Relaxed surfaces of BaBe2As2 (I4/mmm)

Miller indices refer to the conventional cell with roughly a = 3.9 Å, c = 12.9 Å. A slab's termination, or an adsorbate's site, needn't be the most stable one. Unless it was free, the lattice is the bulk crystal's, which may come from another functional.

A (103) slab (10 As, 5 Ba and 10 Be atoms), relaxed in r2SCAN+rVV10:
25
Lattice="3.8553 0 0 -1.9277 8.7614 0 0 0 28.8329" pbc="T T F"
Be 1.928 2.409 8.272
As 1.928 0.191 8.434
As 0 3.47 8.611
Ba 1.928 6.349 8.719
Be 0 1.157 9.319
Be 0 8.706 10.775
As 0 6.43 11.381
Ba 1.928 3.661 11.506
As 0 0.91 11.665
Be 1.928 7.433 12.253
Be 0 6.141 13.703
As 0 3.89 14.275
Ba 1.928 1.127 14.416
As 1.928 7.126 14.558
Be 1.928 4.875 15.13
Be 0 3.583 16.58
As 0 1.345 17.168
Ba 0 7.355 17.327
As 1.928 4.586 17.452
Be 1.928 2.31 18.058
Be 0 1.097 19.514
Ba 0 4.667 20.114
As 1.928 7.546 20.222
As 1.928 2.063 20.399
Be 0 8.607 20.561

A (001) slab (8 As, 4 Ba and 8 Be atoms), relaxed in r2SCAN+rVV10:
20
Lattice="5.4522 0 0 0 5.4522 0 0 0 28.9635" pbc="T T F"
Ba 0 0 8.401
As 2.726 0 9.881
As 0 2.726 9.881
Be 1.401 1.401 11.189
Be 4.052 1.401 11.189
Be 1.401 4.052 11.189
Be 4.052 4.052 11.189
As 0 0 12.469
As 2.726 2.726 12.537
Ba 2.726 0 14.482
Ba 0 2.726 14.482
As 0 0 16.427
As 2.726 2.726 16.495
Be 1.325 1.325 17.775
Be 4.127 1.325 17.775
Be 1.325 4.127 17.775
Be 4.127 4.127 17.775
As 2.726 0 19.083
As 0 2.726 19.083
Ba 2.726 2.726 20.563

A (102) slab (28 As, 14 Ba and 28 Be atoms), relaxed in r2SCAN+rVV10:
70
Lattice="7.7106 0 0 0 15.2555 0 0 0 27.4432" pbc="T T F"
Ba 1.925 6.389 8.05
Be 1.924 2.732 8.306
Be 5.782 2.781 8.283
As 0.018 3.847 8.44
As 3.833 3.844 8.44
As 1.921 0.59 8.844
As 5.785 0.642 8.839
Be 0.017 1.749 9.525
Be 3.834 1.745 9.524
Ba 3.863 13.451 9.628
Ba 7.702 13.421 9.676
Be 3.853 9.544 9.964
Be 0.002 9.554 9.977
As 1.931 10.634 9.999
As 5.78 10.632 10.083
As 0.026 7.416 10.543
As 3.824 7.413 10.546
Ba 5.779 4.855 10.947
Be 1.926 0.866 11.178
Be 5.781 0.887 11.182
Be 5.781 8.517 11.203
Ba 1.918 4.626 11.307
Be 1.925 8.546 11.264
As 3.853 1.996 11.866
As 7.709 1.999 11.87
As 1.924 14.023 12.24
As 5.783 14.034 12.239
Be 3.835 7.548 12.914
Be 0.017 7.551 12.915
Ba 3.857 11.406 12.895
Be -0.001 15.188 12.885
Be 3.854 15.189 12.886
Ba 7.703 11.34 13.021
As 5.783 8.666 13.543
As 1.923 8.695 13.588
As 0 5.449 13.9
As 3.86 5.419 13.856
Ba 5.79 2.775 14.422
Ba 1.926 2.709 14.548
Be 1.948 6.566 14.529
Be 5.766 6.564 14.528
Be 1.929 14.181 14.557
Be 5.784 14.182 14.558
As -0.001 0.08 15.204
As 3.859 0.091 15.203
As 1.93 12.119 15.577
As 5.785 12.115 15.573
Ba 3.865 9.489 16.136
Be 0.002 5.597 16.24
Be 3.858 5.569 16.179
Be 0.002 13.228 16.261
Be 3.857 13.249 16.265
Ba 0.004 9.26 16.496
As 1.959 6.702 16.897
As 5.757 6.698 16.9
As 0.003 3.483 17.36
As 3.852 3.48 17.444
Be 1.93 4.571 17.48
Be 5.781 4.56 17.467
Ba 1.92 0.664 17.815
Ba 5.792 0.694 17.767
Be 1.949 12.369 17.919
Be 5.766 12.366 17.918
As 3.862 13.525 18.599
As 7.708 13.472 18.604
As 1.95 10.271 19.003
As 5.765 10.268 19.003
Be 3.859 11.382 19.137
Be 0.001 11.334 19.16
Ba 3.858 7.726 19.393

A (105) slab (24 As, 12 Ba and 24 Be atoms), relaxed in r2SCAN+rVV10:
60
Lattice="7.7106 0 0 -1.9277 11.6712 0 0 0 28.8448" pbc="T T F"
Ba -0.002 0.575 8.08
As 1.967 2.852 8.45
As 5.746 2.858 8.452
Be 1.925 4.998 8.856
Be 5.788 5.005 8.861
As 3.853 5.947 9.442
As 0.004 5.97 9.424
Be 3.855 3.495 9.549
Be 0.002 3.57 9.509
Ba 1.931 8.578 10.205
Ba 5.779 8.491 10.312
As -0.007 11.192 10.501
As 3.862 11.194 10.501
Be 1.953 1.911 10.57
Be 5.758 1.914 10.57
Be 0 0.245 11.647
Be 3.854 0.271 11.567
As 0.001 2.579 11.706
As 3.854 2.584 11.718
Ba 5.781 5.246 12.276
Ba 1.927 5.287 12.254
Be -0.017 10.364 12.722
Be 3.872 10.364 12.723
As 0.005 8 12.816
As 3.85 7.998 12.816
As 1.927 11.08 13.782
As 5.782 11.074 13.832
Be 1.929 8.773 13.875
Be 5.78 8.765 13.878
Ba 1.923 2.132 14.416
Ba 5.787 2.108 14.429
As 0.001 4.837 15.013
Be 0.003 7.146 14.967
Be 3.854 7.137 14.97
As 3.856 4.831 15.063
As 1.933 7.913 16.029
As 5.778 7.911 16.029
Be 1.911 5.547 16.121
Be 5.8 5.547 16.123
Ba 3.856 10.624 16.59
Ba 0.001 10.664 16.568
As -0.001 1.661 17.139
As 3.857 1.656 17.127
Be 0 3.994 17.198
Be 3.856 3.968 17.277
Be 1.953 2.325 18.275
Be 5.758 2.329 18.275
As 1.921 4.717 18.344
As 5.79 4.719 18.344
Ba 0.004 7.419 18.533
Ba 3.852 7.333 18.64
Be -0.002 0.67 19.336
Be 3.855 0.744 19.296
As 5.779 9.94 19.421
As 1.93 9.964 19.403
Be -0.005 10.905 19.984
Be 3.858 10.913 19.989
As 1.965 1.382 20.393
As 5.743 1.388 20.395
Ba 0.002 3.665 20.765
